Relaxed surfaces of Nd5Bi3 (P63/mcm)

Miller indices refer to the conventional cell with roughly a = 9.5 Å, c = 6.6 Å. A slab's termination, or an adsorbate's site, needn't be the most stable one. Unless it was free, the lattice is the bulk crystal's, which may come from another functional.

A (0001) slab (12 Bi and 20 Nd atoms), relaxed in r2SCAN+rVV10:
32
Lattice="9.4522 0 0 -4.7261 8.1859 0 0 0 28.5944" pbc="T T F"
Nd 4.726 2.729 7.902
Bi 5.813 0.013 9.262
Bi 1.831 3.145 9.262
Bi 6.535 5.028 9.262
Nd -1.195 2.093 9.641
Nd 3.511 6.105 9.641
Nd -2.316 8.175 9.641
Nd 0 5.457 10.866
Nd 4.726 2.729 11.032
Nd 7.067 0.014 12.686
Nd 1.205 2.059 12.686
Bi -1.802 3.187 12.679
Bi 2.867 5.031 12.679
Nd 5.906 6.113 12.686
Bi -1.065 8.153 12.679
Nd 4.726 2.729 14.287
Nd 0 5.457 14.307
Bi 5.791 0.033 15.915
Nd -1.18 2.073 15.908
Bi 1.859 3.154 15.915
Bi 6.528 4.999 15.915
Nd 3.521 6.127 15.908
Nd -2.341 8.172 15.908
Nd 0 5.457 17.562
Nd 4.726 2.729 17.728
Nd 7.043 0.011 18.954
Nd 1.215 2.081 18.954
Nd 5.921 6.093 18.954
Bi -1.809 3.158 19.332
Bi 2.895 5.04 19.332
Bi -1.087 8.173 19.332
Nd 0 5.457 20.693

A (0001) slab (12 Bi and 20 Nd atoms), relaxed in r2SCAN+rVV10 with the first 16 atoms held:
32
Lattice="9.4522 0 0 -4.7261 8.1859 0 0 0 26.9601" pbc="T T F"
Nd 2.353 0 11.029
Bi 5.806 0 11.029
Nd -1.177 2.038 11.029
Bi 1.823 3.158 11.029
Bi -2.903 5.028 11.029
Nd 3.549 6.148 11.029
Nd 4.726 2.729 12.663
Nd 0 5.457 12.663
Bi 3.646 0 14.297
Nd 7.099 0 14.297
Nd 1.177 2.038 14.297
Bi -1.823 3.158 14.297
Bi 2.903 5.028 14.297
Nd -3.549 6.148 14.297
Nd 4.726 2.729 15.932
Nd 0 5.457 15.932
Bi 3.588 0 7.728
Bi -1.794 3.107 7.728
Bi 2.932 5.079 7.728
Nd 6.951 0 7.922
Nd 1.251 2.166 7.922
Nd -3.475 6.02 7.922
Nd 4.726 2.729 9.275
Nd 0 5.457 9.275
Nd 2.431 0 17.322
Nd -1.215 2.105 17.322
Nd 3.511 6.081 17.322
Bi 5.79 0 17.787
Bi 1.831 3.172 17.787
Bi -2.895 5.014 17.787
Nd 4.726 2.729 19.157
Nd 0 5.457 19.157

A (10-10) slab (12 Bi and 20 Nd atoms), relaxed in r2SCAN+rVV10:
32
Lattice="6.5372 0 0 0 9.4522 0 0 0 30.0216" pbc="T T F"
Bi 1.634 2.827 7.711
Bi 4.903 6.626 7.711
Nd 0 0 8.193
Nd 3.269 0 8.193
Nd 4.903 3.581 8.771
Nd 1.634 5.871 8.771
Bi 4.903 1.108 10.892
Nd 1.634 2.4 10.914
Nd 4.903 7.053 10.914
Bi 1.634 8.344 10.892
Nd 4.903 3.549 12.965
Nd 1.634 5.903 12.965
Nd 0 0 13.629
Nd 3.269 0 13.629
Bi 1.634 2.91 14.077
Bi 4.903 6.543 14.077
Bi 4.903 1.817 15.945
Bi 1.634 7.636 15.945
Nd 0 4.726 16.393
Nd 3.269 4.726 16.393
Nd 1.634 1.177 17.056
Nd 4.903 8.275 17.056
Nd 4.903 2.327 19.108
Bi 1.634 3.618 19.13
Bi 4.903 5.834 19.13
Nd 1.634 7.126 19.108
Nd 1.634 1.145 21.251
Nd 4.903 8.307 21.251
Nd 0 4.726 21.829
Nd 3.269 4.726 21.829
Bi 4.903 1.899 22.311
Bi 1.634 7.553 22.311

A (10-12) slab (24 Bi and 40 Nd atoms), relaxed in r2SCAN+rVV10:
64
Lattice="9.4522 0 0 0 17.6286 0 0 0 26.9687" pbc="T T F"
Bi 7.764 4.559 7.742
Bi 6.415 13.373 7.742
Nd 9.347 7.289 8.396
Nd 4.832 16.103 8.396
Nd 1.229 3.691 8.452
Nd 3.497 12.506 8.452
Bi 3.716 1.695 8.785
Bi 1.01 10.51 8.785
Nd 7.019 1.881 9.16
Nd 7.159 10.695 9.16
Nd 4.869 4.895 9.256
Nd 9.31 13.709 9.256
Nd 3.48 8.739 9.916
Nd 1.246 17.553 9.916
Bi 6.505 7.701 10.046
Bi 7.673 16.515 10.046
Bi 1.891 5.964 10.666
Bi 2.836 14.778 10.666
Nd 8.3 4.929 11.212
Nd 5.879 13.744 11.212
Nd 9.427 8.673 11.442
Nd 4.751 17.487 11.442
Nd 2.409 3.045 11.972
Bi 5.79 3.044 11.973
Nd 2.317 11.86 11.972
Bi 8.389 11.858 11.973
Nd 4.733 6.16 12.45
Nd 9.446 14.974 12.45
Nd 8.26 1.139 12.779
Nd 5.918 9.953 12.779
Bi 1.843 0.099 13.164
Bi 2.883 8.913 13.164
Bi 7.609 7.174 13.804
Bi 6.569 15.988 13.804
Nd 1.192 6.134 14.19
Nd 3.534 14.948 14.19
Nd 4.72 1.112 14.519
Nd 0.006 9.927 14.519
Bi 3.663 4.229 14.996
Nd 7.043 4.227 14.996
Bi 1.063 13.043 14.996
Nd 7.135 13.042 14.996
Nd 4.701 7.414 15.527
Nd 0.025 16.228 15.527
Nd 1.153 2.343 15.756
Nd 3.573 11.158 15.756
Bi 7.562 1.309 16.303
Bi 6.617 10.123 16.303
Bi 1.779 8.386 16.923
Bi 2.947 17.201 16.923
Nd 8.206 7.348 17.053
Nd 5.972 16.162 17.053
Nd 4.584 2.378 17.713
Nd 0.142 11.192 17.713
Nd 2.433 5.392 17.809
Nd 2.293 14.206 17.809
Bi 5.736 5.577 18.183
Bi 8.442 14.391 18.183
Nd 8.223 3.581 18.517
Nd 5.955 12.396 18.517
Nd 4.62 8.798 18.573
Nd 0.106 17.612 18.573
Bi 1.689 2.713 19.227
Bi 3.038 11.528 19.227

A (11-22) slab (24 Bi and 40 Nd atoms), relaxed in r2SCAN+rVV10:
64
Lattice="11.4926 0 0 0 16.3717 0 0 0 25.0449" pbc="T T F"
Bi 7.616 0 7.799
Nd 1.974 2.064 8.103
Nd 1.974 14.308 8.103
Bi 6.93 5.015 8.151
Bi 6.93 11.357 8.151
Nd 9.256 2.722 8.373
Nd 3.637 5.345 8.403
Nd 3.637 11.026 8.403
Nd 9.256 13.649 8.373
Bi 0.361 4.926 8.62
Bi 0.361 11.446 8.62
Nd 6.703 8.186 8.692
Nd 0.617 8.186 8.764
Bi 11.279 0 9.144
Nd 5.616 2.031 9.195
Nd 5.616 14.341 9.195
Bi 3.707 8.186 10.171
Nd 9.421 6.084 10.454
Nd 9.421 10.288 10.454
Bi 3.166 3.18 10.923
Bi 3.166 13.191 10.923
Nd 11.298 2.707 11.142
Nd 11.298 13.665 11.142
Nd 2.7 0 11.231
Nd 8.371 0 11.15
Nd 5.557 5.509 11.178
Nd 5.557 10.863 11.178
Bi 7.993 3.164 11.488
Bi 7.993 13.208 11.488
Nd 1.738 6.129 11.796
Nd 1.738 10.242 11.796
Bi 7.44 8.186 11.932
Bi 11.321 0 13.113
Nd 5.53 2.056 13.249
Nd 5.53 14.315 13.249
Bi 10.768 5.022 13.557
Bi 10.768 11.35 13.557
Nd 4.569 8.186 13.814
Nd 1.711 2.677 13.867
Nd 7.463 5.479 13.903
Nd 10.39 8.186 13.894
Nd 7.463 10.893 13.903
Nd 1.711 13.694 13.867
Bi 4.103 5.006 14.122
Bi 4.103 11.366 14.122
Nd 9.34 2.102 14.591
Nd 9.34 14.269 14.591
Bi 3.561 0 14.874
Nd 1.653 6.155 15.85
Nd 1.653 10.217 15.85
Bi 7.482 8.186 15.901
Nd 6.651 0 16.281
Nd 0.566 0 16.353
Bi 6.907 3.26 16.425
Bi 6.907 13.112 16.425
Nd 3.631 2.841 16.642
Nd 3.631 13.531 16.642
Nd 9.505 5.463 16.672
Nd 9.505 10.908 16.672
Bi 0.338 3.171 16.894
Nd 5.294 6.122 16.942
Nd 5.294 10.25 16.942
Bi 0.338 13.201 16.894
Bi 11.145 8.186 17.246
